Relaxed structures from a DFT study of Be on Ga's site at the As core of the 30° Shockley partial in GaAs (F-43m)

They can include metastable forms and reference structures, such as a clean host or a free molecule. Learned potentials proposed many of the starting structures, and made any amorphous part.

The defect in the dipole's cell (As288BeGa287), relaxed in r2SCAN:
576
Lattice="21.4436 -19.6645 0.9696 20.3312 19.6645 -0.8532 0 0 16.0337" pbc="T T T"
As 12.495 9.408 -0.361
Ga 28.724 10.24 -0.287
As 17.194 6.131 -0.185
As 24.151 6.123 -0.153
Ga 19.514 6.94 -0.153
Ga 26.457 6.942 -0.206
As 19.49 9.395 -0.166
As 26.429 9.392 -0.21
Ga 14.83 10.215 -0.235
Ga 21.807 10.209 -0.16
As 14.857 12.677 -0.207
Ga 24.124 13.482 -0.157
As 21.911 2.851 -0.072
Ga 17.253 3.678 -0.12
Ga 24.216 3.671 -0.098
As 21.812 12.664 -0.125
Ga 17.189 13.487 -0.136
As 24.166 15.935 -0.085
Ga 15.194 0.406 0.049
Ga 22.02 0.397 0.045
As 17.257 15.945 -0.049
Ga 19.59 16.776 -0.025
As 12.956 -0.468 0.127
Ga 26.859 -2.858 0.237
As 10.665 -3.846 0.344
Ga 12.919 -2.938 0.278
As 29.295 -6.936 0.402
As 31.643 -3.585 0.395
Ga 10.726 -6.241 0.465
Ga 31.623 -6.068 0.495
As 8.398 -6.998 0.59
Ga 6.148 -2.92 0.668
As 6.149 -0.438 0.841
Ga 34 -2.808 0.859
Ga 3.919 0.436 0.957
As 41.229 -0.424 1.097
Ga 38.939 0.412 1.161
As 4.227 2.88 1.201
As 34.164 -0.365 1.281
Ga 6.593 3.676 1.263
As 6.641 6.137 1.368
Ga 34.489 3.751 1.504
As 34.526 6.193 1.537
Ga 8.985 6.927 1.556
Ga 11.329 10.253 1.617
As 9.579 -0.639 1.728
As 11.426 2.804 1.68
As 32.191 2.995 1.675
As 13.689 6.129 1.72
Ga 29.908 7.003 1.672
As 29.89 9.44 1.693
Ga 13.737 3.67 1.796
Ga 27.679 3.681 1.85
As 27.622 6.136 1.789
Ga 16.015 6.944 1.804
As 16.002 9.402 1.783
As 22.962 9.389 1.841
Ga 18.327 10.213 1.836
Ga 25.273 10.206 1.802
As 25.268 12.655 1.832
As 18.428 2.855 1.909
As 25.381 2.855 1.91
Ga 20.741 3.669 1.919
As 20.678 6.122 1.86
Ga 22.991 6.936 1.852
As 18.343 12.671 1.872
Ga 20.665 13.487 1.888
Ga 23.047 16.771 1.945
As 23.216 -0.421 2.048
As 30.042 -0.408 1.954
Ga 25.517 0.402 2.009
As 20.724 15.944 1.971
As 16.267 -0.417 2.11
Ga 11.753 0.382 2.057
Ga 18.565 0.404 2.068
As 18.732 -16.789 2.208
Ga 21.045 -15.959 2.172
As 21.038 -3.686 2.19
Ga 16.386 -2.871 2.21
Ga 23.351 -2.872 2.192
As 21.109 -13.503 2.252
Ga 16.498 -12.666 2.312
Ga 23.43 -12.686 2.261
As 16.501 -10.217 2.336
As 23.451 -10.229 2.29
Ga 18.809 -9.405 2.291
Ga 25.776 -9.416 2.333
As 18.786 -6.952 2.274
As 25.767 -6.958 2.307
Ga 21.098 -6.139 2.257
As 14.092 -3.701 2.292
As 28.051 -3.679 2.285
Ga 30.372 -2.821 2.321
Ga 14.147 -6.152 2.353
Ga 28.093 -6.136 2.378
Ga 9.574 -3.029 2.36
Ga 32.17 0.655 2.379
As 30.45 -10.259 2.484
Ga 11.871 -9.422 2.463
As 11.852 -6.981 2.485
As 32.794 -6.933 2.535
Ga 7.242 -6.195 2.607
As 7.259 -3.754 2.658
Ga 7.505 0.396 2.725
Ga 35.136 -6.15 2.755
As 35.193 -3.691 2.842
Ga 37.55 -2.89 2.933
As 2.843 -0.426 2.968
Ga 0.559 0.418 3.033
As 37.792 -0.436 3.146
Ga 35.508 0.369 3.248
As 7.8 2.815 3.257
As 35.617 2.858 3.461
Ga 10.171 3.58 3.606
As 10.165 6.069 3.593
Ga 33.378 6.998 3.56
As 12.495 9.406 3.649
Ga 31.084 3.85 3.69
As 31.05 6.264 3.68
Ga 12.492 6.929 3.698
Ga 28.738 10.229 3.718
As 14.923 2.851 3.844
As 28.841 2.862 3.842
As 17.188 6.124 3.825
Ga 26.464 6.95 3.799
As 19.49 9.394 3.842
As 26.432 9.4 3.796
Ga 14.827 10.22 3.775
Ga 21.809 10.21 3.848
As 14.848 12.684 3.804
As 21.915 2.852 3.933
Ga 17.248 3.668 3.894
Ga 24.217 3.67 3.908
As 24.158 6.124 3.853
Ga 19.51 6.937 3.857
As 21.821 12.668 3.882
Ga 17.181 13.488 3.878
Ga 24.137 13.487 3.852
As 24.191 15.946 3.926
Ga 22.055 0.4 4.042
Ga 28.913 0.381 3.979
As 17.241 15.945 3.971
Ga 19.572 16.773 3.988
As 19.76 -0.419 4.062
As 26.626 -0.422 4.057
Ga 15.044 0.404 4.085
As 22.189 -16.784 4.171
Ga 17.579 -15.962 4.228
Ga 24.521 -15.956 4.18
As 17.565 -3.689 4.212
As 24.528 -3.692 4.22
Ga 19.868 -2.872 4.183
As 12.721 -0.44 4.19
As 17.64 -13.504 4.3
As 24.588 -13.5 4.268
Ga 19.951 -12.683 4.264
Ga 26.921 -12.69 4.331
As 19.965 -10.226 4.293
Ga 22.282 -9.412 4.29
As 15.323 -6.962 4.341
As 22.264 -6.956 4.271
Ga 17.625 -6.141 4.28
Ga 24.585 -6.147 4.295
Ga 12.93 -2.891 4.296
Ga 26.847 -2.867 4.254
As 13.045 -10.232 4.435
As 26.952 -10.226 4.351
Ga 15.346 -9.409 4.352
As 29.299 -6.933 4.409
As 31.66 -3.583 4.4
Ga 29.286 -9.408 4.46
Ga 10.673 -6.136 4.486
Ga 31.63 -6.067 4.501
As 10.627 -3.663 4.486
As 8.384 -6.991 4.602
Ga 6.184 -2.908 4.709
As 6.426 -0.442 4.809
Ga 34.042 -2.845 4.852
Ga 4.103 0.41 4.933
Ga 32.255 0.651 4.863
As 41.159 -0.425 5.126
Ga 38.87 0.414 5.203
As 4.254 2.869 5.2
As 34.38 -0.431 5.277
Ga 6.604 3.67 5.256
As 6.65 6.134 5.365
Ga 34.51 3.758 5.483
As 34.533 6.199 5.546
As 32.228 2.976 5.639
Ga 8.989 6.927 5.558
Ga 11.329 10.255 5.625
As 11.384 2.781 5.714
As 13.676 6.112 5.734
Ga 29.903 7.009 5.711
As 29.889 9.444 5.715
Ga 13.72 3.646 5.814
Ga 27.67 3.685 5.829
As 27.616 6.14 5.799
Ga 16.007 6.934 5.813
As 15.998 9.395 5.789
As 22.961 9.387 5.849
Ga 18.325 10.207 5.843
Ga 25.271 10.199 5.813
As 25.26 12.648 5.848
As 30.242 -0.351 5.949
As 18.435 2.856 5.915
As 25.374 2.855 5.92
Ga 20.746 3.669 5.927
As 20.68 6.122 5.867
Ga 22.993 6.935 5.857
As 18.345 12.665 5.876
Ga 20.667 13.485 5.894
Ga 23.044 16.777 5.947
Ga 18.586 0.405 6.04
Ga 25.479 0.401 6.047
As 20.725 15.943 5.972
As 16.295 -0.422 6.059
As 23.189 -0.424 6.075
As 18.719 -16.787 6.22
Ga 21.036 -15.957 6.184
As 21.032 -3.687 6.204
Ga 16.401 -2.875 6.21
Ga 23.344 -2.875 6.204
As 21.104 -13.501 6.261
Ga 16.504 -12.663 6.319
Ga 23.425 -12.679 6.271
As 16.501 -10.215 6.35
As 23.451 -10.222 6.298
Ga 18.81 -9.404 6.303
Ga 25.779 -9.409 6.343
As 18.784 -6.951 6.289
As 25.776 -6.949 6.315
Ga 14.157 -6.16 6.348
Ga 21.095 -6.141 6.27
As 14.111 -3.708 6.286
As 28.074 -3.659 6.289
Ga 30.401 -2.784 6.319
Ga 11.623 0.375 6.271
Ga 11.876 -9.437 6.444
As 11.861 -6.999 6.44
Ga 28.104 -6.122 6.385
As 30.452 -10.26 6.49
As 32.791 -6.932 6.546
Ga 7.234 -6.213 6.634
Ga 9.528 -3.015 6.626
As 7.227 -3.774 6.713
Ga 35.131 -6.148 6.775
As 35.179 -3.687 6.878
As 2.878 -0.419 6.911
Ga 7.355 0.427 6.944
Ga 37.532 -2.879 6.954
Ga 0.589 0.418 6.99
As 37.709 -0.418 7.202
As 9.518 -0.622 7.262
Ga 35.412 0.445 7.337
As 7.761 2.849 7.287
As 35.601 2.903 7.48
Ga 10.151 3.599 7.633
As 10.155 6.081 7.605
Ga 33.37 7.003 7.57
Ga 31.086 3.733 7.676
As 31.069 6.184 7.68
Ga 12.488 6.932 7.708
As 12.495 9.407 7.656
Ga 28.725 10.231 7.732
As 28.814 2.886 7.84
As 17.194 6.132 7.832
Ga 26.457 6.939 7.812
As 26.427 9.39 7.808
Ga 14.829 10.215 7.782
As 14.857 12.677 7.81
Ga 28.998 0.441 7.913
As 14.945 2.85 7.852
As 21.911 2.85 7.945
Ga 17.256 3.679 7.898
Ga 24.216 3.67 7.919
As 24.151 6.122 7.865
Ga 19.514 6.94 7.865
As 19.489 9.395 7.852
Ga 21.807 10.207 7.858
As 21.809 12.663 7.893
Ga 17.19 13.487 7.882
Ga 24.122 13.477 7.867
As 24.146 15.932 7.941
As 26.698 -0.409 8.033
As 17.258 15.945 7.969
Ga 19.592 16.775 7.996
As 19.718 -0.417 8.082
Ga 15.207 0.409 8.071
Ga 22.02 0.397 8.062
As 22.196 -16.785 8.17
Ga 17.58 -15.958 8.244
Ga 24.527 -15.959 8.179
As 17.55 -3.684 8.233
As 24.538 -3.685 8.225
Ga 19.856 -2.869 8.196
As 12.963 -0.459 8.162
As 17.64 -13.5 8.311
As 24.591 -13.502 8.268
Ga 19.951 -12.682 8.275
Ga 26.926 -12.698 8.334
As 19.969 -10.226 8.302
Ga 22.285 -9.41 8.3
As 22.27 -6.954 8.279
Ga 17.613 -6.138 8.292
Ga 24.591 -6.141 8.302
Ga 12.981 -2.923 8.311
Ga 26.859 -2.858 8.253
As 26.953 -10.233 8.358
Ga 15.334 -9.407 8.363
As 15.307 -6.956 8.356
As 29.295 -6.937 8.418
As 31.643 -3.585 8.411
As 13.024 -10.212 8.453
Ga 29.286 -9.412 8.467
Ga 10.733 -6.298 8.495
Ga 31.623 -6.068 8.512
As 10.75 -3.89 8.512
As 8.394 -7.003 8.617
Ga 6.114 -2.906 8.743
Ga 34.001 -2.808 8.875
As 6.146 -0.43 8.875
Ga 3.909 0.438 8.983
As 41.229 -0.424 9.115
Ga 38.939 0.411 9.178
As 4.223 2.882 9.22
As 34.164 -0.365 9.298
Ga 6.587 3.681 9.285
As 6.639 6.141 9.386
Ga 34.49 3.751 9.521
As 34.526 6.193 9.555
Ga 8.984 6.927 9.575
Ga 11.329 10.253 9.634
As 11.425 2.805 9.701
As 32.191 2.996 9.692
As 13.688 6.129 9.738
Ga 29.909 7.005 9.691
As 29.89 9.443 9.715
As 9.583 -0.64 9.792
Ga 13.739 3.67 9.815
As 27.622 6.138 9.808
Ga 16.015 6.944 9.822
As 16.001 9.402 9.8
Ga 25.274 10.207 9.822
As 18.429 2.855 9.927
As 25.381 2.856 9.927
Ga 20.741 3.669 9.937
Ga 27.679 3.682 9.867
As 20.679 6.123 9.878
Ga 22.991 6.937 9.869
As 22.963 9.39 9.859
Ga 18.327 10.213 9.853
As 18.343 12.671 9.889
As 25.269 12.656 9.854
Ga 20.665 13.487 9.909
As 30.042 -0.408 9.971
Ga 25.517 0.403 10.026
As 20.724 15.944 9.994
Ga 23.047 16.771 9.982
As 16.27 -0.416 10.133
As 23.216 -0.42 10.065
Ga 11.76 0.388 10.102
Ga 18.567 0.404 10.087
As 18.733 -16.789 10.224
Ga 21.046 -15.959 10.19
As 21.039 -3.686 10.207
Ga 16.39 -2.87 10.24
Ga 23.352 -2.872 10.208
As 21.109 -13.503 10.269
Ga 16.498 -12.666 10.329
Ga 23.43 -12.686 10.278
As 23.451 -10.229 10.307
Ga 18.81 -9.405 10.308
As 18.787 -6.952 10.292
As 25.767 -6.959 10.324
Ga 21.098 -6.139 10.274
As 14.095 -3.699 10.342
As 28.051 -3.679 10.301
Ga 30.372 -2.821 10.337
As 16.501 -10.217 10.354
Ga 25.776 -9.417 10.35
Ga 14.145 -6.151 10.372
Ga 28.093 -6.136 10.395
Ga 32.169 0.656 10.395
As 30.45 -10.259 10.501
Ga 11.872 -9.419 10.491
As 11.849 -6.978 10.533
Ga 9.585 -3.026 10.489
As 32.794 -6.934 10.552
Ga 7.243 -6.193 10.642
As 7.261 -3.752 10.694
Ga 35.136 -6.15 10.772
Ga 7.499 0.401 10.77
As 35.193 -3.691 10.859
Ga 37.549 -2.891 10.95
As 2.839 -0.426 10.993
Ga 0.557 0.418 11.052
As 37.791 -0.436 11.163
Ga 35.508 0.369 11.264
As 7.798 2.82 11.276
As 35.617 2.858 11.477
Ga 10.171 3.58 11.632
As 10.164 6.069 11.611
Ga 33.378 6.997 11.579
Ga 31.084 3.851 11.706
As 31.05 6.265 11.698
Ga 12.491 6.928 11.717
As 12.495 9.405 11.666
Ga 28.739 10.245 11.739
As 17.188 6.124 11.842
Ga 26.465 6.955 11.818
As 26.436 9.406 11.816
Ga 14.826 10.219 11.792
As 14.848 12.683 11.821
As 14.921 2.849 11.863
As 28.841 2.862 11.859
Ga 17.246 3.668 11.911
Ga 24.218 3.672 11.926
As 24.16 6.127 11.871
Ga 19.51 6.938 11.874
As 19.491 9.395 11.859
Ga 21.81 10.212 11.867
As 21.824 12.669 11.9
Ga 17.18 13.487 11.895
Ga 24.14 13.492 11.878
Ga 28.913 0.381 11.996
As 21.915 2.853 11.951
As 17.238 15.945 11.988
As 24.213 15.949 11.952
Ga 19.569 16.772 12.008
As 19.762 -0.418 12.081
As 26.626 -0.422 12.074
Ga 15.037 0.401 12.107
Ga 22.056 0.401 12.059
As 22.188 -16.784 12.189
Ga 17.579 -15.962 12.245
Ga 24.52 -15.956 12.201
As 17.57 -3.69 12.236
As 24.529 -3.692 12.237
Ga 19.871 -2.871 12.202
As 12.72 -0.442 12.223
As 17.641 -13.504 12.317
As 24.587 -13.5 12.286
Ga 19.951 -12.683 12.281
As 19.965 -10.226 12.31
Ga 22.282 -9.412 12.307
As 22.264 -6.956 12.288
Ga 17.624 -6.142 12.297
Ga 24.585 -6.146 12.312
Ga 12.872 -2.903 12.331
Ga 26.847 -2.867 12.27
Ga 26.922 -12.69 12.352
As 26.952 -10.226 12.369
Ga 15.346 -9.406 12.369
As 15.322 -6.96 12.36
As 29.298 -6.933 12.426
As 31.66 -3.583 12.416
As 13.047 -10.233 12.458
Ga 29.286 -9.408 12.477
Ga 10.662 -6.067 12.523
Ga 31.629 -6.067 12.517
As 8.39 -6.977 12.633
As 10.565 -3.6 12.65
Ga 6.222 -2.919 12.784
As 6.422 -0.444 12.839
Ga 34.041 -2.845 12.869
Ga 32.255 0.651 12.88
Ga 4.106 0.41 12.954
As 41.155 -0.426 13.144
Ga 38.868 0.415 13.22
As 4.255 2.87 13.219
As 34.38 -0.431 13.293
Ga 6.608 3.664 13.283
As 6.651 6.131 13.385
Ga 34.511 3.757 13.5
As 34.534 6.197 13.563
Ga 8.99 6.928 13.576
Ga 11.329 10.256 13.642
As 11.377 2.764 13.733
As 32.228 2.976 13.656
Ga 29.903 7.014 13.727
As 29.889 9.448 13.732
Ga 13.709 3.638 13.831
Ga 27.67 3.686 13.845
As 13.674 6.107 13.75
As 27.617 6.141 13.816
Ga 16.004 6.932 13.829
As 15.997 9.393 13.806
Ga 25.278 10.215 13.83
As 18.435 2.856 13.932
As 25.374 2.856 13.936
Ga 20.746 3.671 13.943
As 20.682 6.125 13.884
Ga 22.995 6.94 13.874
As 22.968 9.394 13.866
Ga 18.324 10.206 13.86
As 18.345 12.664 13.893
As 25.28 12.665 13.866
Ga 20.667 13.485 13.91
As 30.242 -0.351 13.965
As 20.726 15.942 13.988
Ga 23.048 16.773 13.963
As 16.296 -0.422 14.076
As 23.19 -0.423 14.092
Ga 18.585 0.405 14.058
Ga 25.48 0.402 14.064
As 18.718 -16.786 14.237
Ga 21.035 -15.956 14.202
As 21.035 -3.687 14.222
Ga 16.393 -2.876 14.227
Ga 23.347 -2.874 14.221
As 21.104 -13.5 14.279
Ga 16.504 -12.663 14.336
Ga 23.425 -12.679 14.288
As 23.451 -10.222 14.315
Ga 18.81 -9.404 14.32
As 18.784 -6.951 14.306
As 25.776 -6.949 14.332
Ga 21.096 -6.141 14.287
As 14.104 -3.703 14.303
As 28.074 -3.659 14.306
Ga 30.401 -2.784 14.336
Ga 11.558 0.343 14.293
As 16.502 -10.214 14.366
Ga 25.779 -9.409 14.361
Ga 14.149 -6.151 14.364
Ga 28.104 -6.122 14.402
As 30.452 -10.259 14.507
Ga 11.873 -9.425 14.459
As 11.854 -6.989 14.456
As 32.79 -6.932 14.563
Ga 7.244 -6.143 14.656
As 7.391 -3.718 14.735
Be 9.522 -3 14.669
Ga 35.131 -6.148 14.792
As 35.177 -3.687 14.895
As 2.875 -0.421 14.926
Ga 37.529 -2.878 14.971
Ga 0.589 0.419 15.007
Ga 7.411 0.404 14.962
As 9.507 -0.769 15.23
As 37.708 -0.418 15.219
As 7.772 2.836 15.306
Ga 35.412 0.444 15.354
As 35.6 2.903 15.498
Ga 10.149 3.602 15.645
As 10.158 6.083 15.622
Ga 33.371 7.002 15.585
Ga 31.086 3.732 15.693
As 31.069 6.184 15.695
Ga 12.489 6.933 15.724
Ga 28.999 0.441 15.93
As 14.942 2.848 15.867
As 28.814 2.886 15.857
As 19.719 -0.417 16.098
As 26.698 -0.41 16.05
As 22.196 -16.785 16.187
Ga 24.528 -15.959 16.196
As 17.552 -3.685 16.244
As 24.539 -3.685 16.243
Ga 19.857 -2.869 16.212
Ga 17.58 -15.957 16.261
As 17.639 -13.5 16.328
As 24.591 -13.502 16.286
Ga 19.951 -12.682 16.292
As 19.969 -10.226 16.319
Ga 22.285 -9.41 16.317
As 22.271 -6.954 16.296
Ga 17.612 -6.139 16.307
Ga 24.591 -6.141 16.319
Ga 26.927 -12.699 16.351
As 26.953 -10.233 16.375
Ga 15.334 -9.405 16.378
As 15.306 -6.955 16.369
As 13.025 -10.214 16.463
Ga 29.285 -9.412 16.484
